Relaxed structures: CsLaPbF6

In CsLaPbF6, every Cs atom was replaced by K or Rb. Each began in the structure of CsLaPbF6, and the atoms and the lattice relaxed within its symmetry.

CsLaPbF6 (P3), relaxed in r2SCANh (our DFT code):
{"group": "P3", "cell": {"a": 6.803, "c": 3.837}, "sites": [["Cs", "1a", 0, 0, 0.9986], ["F", "3d", 0.0625, 0.3884, 0.4758], ["F", "3d", 0.4457, 0.3473, 0.9616], ["La", "1c", "2/3", "1/3", 0.463], ["Pb", "1b", "1/3", "2/3", 0.884]]}

KLaPbF6 (P3), relaxed in r2SCANh (our DFT code):
{"group": "P3", "cell": {"a": 6.507, "c": 3.797}, "sites": [["F", "3d", 0.0635, 0.3683, 0.4643], ["F", "3d", 0.4251, 0.3322, 0.961], ["K", "1a", 0, 0, 0.9769], ["La", "1c", "2/3", "1/3", 0.4612], ["Pb", "1b", "1/3", "2/3", 0.9435]]}

KLaPbF6 (P3), relaxed in HSE06 (VASP):
{"group": "P3", "cell": {"a": 6.567, "c": 3.824}, "sites": [["F", "3d", 0.0609, 0.372, 0.4663], ["F", "3d", 0.4256, 0.33, 0.9573], ["K", "1a", 0, 0, 0.0234], ["La", "1c", "2/3", "1/3", 0.4586], ["Pb", "1b", "1/3", "2/3", 0.905]]}

RbLaPbF6 (P3), relaxed in PBEsol (our DFT code):
{"group": "P3", "cell": {"a": 6.61, "c": 3.78}, "sites": [["F", "3d", 0.0619, 0.3759, 0.4681], ["F", "3d", 0.4343, 0.3398, 0.9615], ["La", "1c", "2/3", "1/3", 0.462], ["Pb", "1b", "1/3", "2/3", 0.9234], ["Rb", "1a", 0, 0, 0.9835]]}

RbLaPbF6 (P3), relaxed in r2SCAN+rVV10 (our DFT code):
{"group": "P3", "cell": {"a": 6.594, "c": 3.784}, "sites": [["F", "3d", 0.064, 0.3733, 0.4642], ["F", "3d", 0.4345, 0.3423, 0.9618], ["La", "1c", "2/3", "1/3", 0.4619], ["Pb", "1b", "1/3", "2/3", 0.9498], ["Rb", "1a", 0, 0, 0.9678]]}

RbLaPbF6 (P3), relaxed in r2SCANh (our DFT code):
{"group": "P3", "cell": {"a": 6.631, "c": 3.809}, "sites": [["F", "3d", 0.0625, 0.375, 0.4711], ["F", "3d", 0.4352, 0.3413, 0.9612], ["La", "1c", "2/3", "1/3", 0.4618], ["Pb", "1b", "1/3", "2/3", 0.9117], ["Rb", "1a", 0, 0, 0.9873]]}

RbLaPbF6 (P3), relaxed in HSE06 (VASP):
{"group": "P3", "cell": {"a": 6.687, "c": 3.829}, "sites": [["F", "3d", 0.0601, 0.377, 0.4736], ["F", "3d", 0.4355, 0.3388, 0.9608], ["La", "1c", "2/3", "1/3", 0.4619], ["Pb", "1b", "1/3", "2/3", 0.8914], ["Rb", "1a", 0, 0, 0.0015]]}

RbLaPbF6 (P3), held on the lattice of CsLaPbF6, relaxed in r2SCAN (our DFT code):
{"group": "P3", "cell": {"a": 6.812, "c": 3.838}, "sites": [["F", "3d", 0.061, 0.3823, 0.4757], ["F", "3d", 0.4349, 0.3348, 0.9606], ["La", "1c", "2/3", "1/3", 0.4624], ["Pb", "1b", "1/3", "2/3", 0.8753], ["Rb", "1a", 0, 0, 0.0111]]}

RbLaPbF6 (P3), held on the lattice of CsLaPbF6, relaxed in PBEsol (our DFT code):
{"group": "P3", "cell": {"a": 6.767, "c": 3.804}, "sites": [["F", "3d", 0.0601, 0.3827, 0.473], ["F", "3d", 0.4342, 0.3337, 0.9602], ["La", "1c", "2/3", "1/3", 0.4621], ["Pb", "1b", "1/3", "2/3", 0.8803], ["Rb", "1a", 0, 0, 0.0156]]}

RbLaPbF6 (P3), held on the lattice of CsLaPbF6, relaxed in r2SCAN+rVV10 (our DFT code):
{"group": "P3", "cell": {"a": 6.755, "c": 3.815}, "sites": [["F", "3d", 0.0617, 0.3793, 0.474], ["F", "3d", 0.4348, 0.3375, 0.9612], ["La", "1c", "2/3", "1/3", 0.4623], ["Pb", "1b", "1/3", "2/3", 0.8912], ["Rb", "1a", 0, 0, 0.9987]]}

RbLaPbF6 (P3), held on the lattice of CsLaPbF6, relaxed in r2SCANh (our DFT code):
{"group": "P3", "cell": {"a": 6.803, "c": 3.837}, "sites": [["F", "3d", 0.061, 0.3829, 0.4762], ["F", "3d", 0.4349, 0.3342, 0.9602], ["La", "1c", "2/3", "1/3", 0.4621], ["Pb", "1b", "1/3", "2/3", 0.8718], ["Rb", "1a", 0, 0, 0.0145]]}

RbLaPbF6 (P3), held on the lattice of CsLaPbF6, relaxed in HSE06 (VASP):
{"group": "P3", "cell": {"a": 6.865, "c": 3.845}, "sites": [["F", "3d", 0.0598, 0.387, 0.475], ["F", "3d", 0.4343, 0.3289, 0.9587], ["La", "1c", "2/3", "1/3", 0.4615], ["Pb", "1b", "1/3", "2/3", 0.8591], ["Rb", "1a", 0, 0, 0.0359]]}
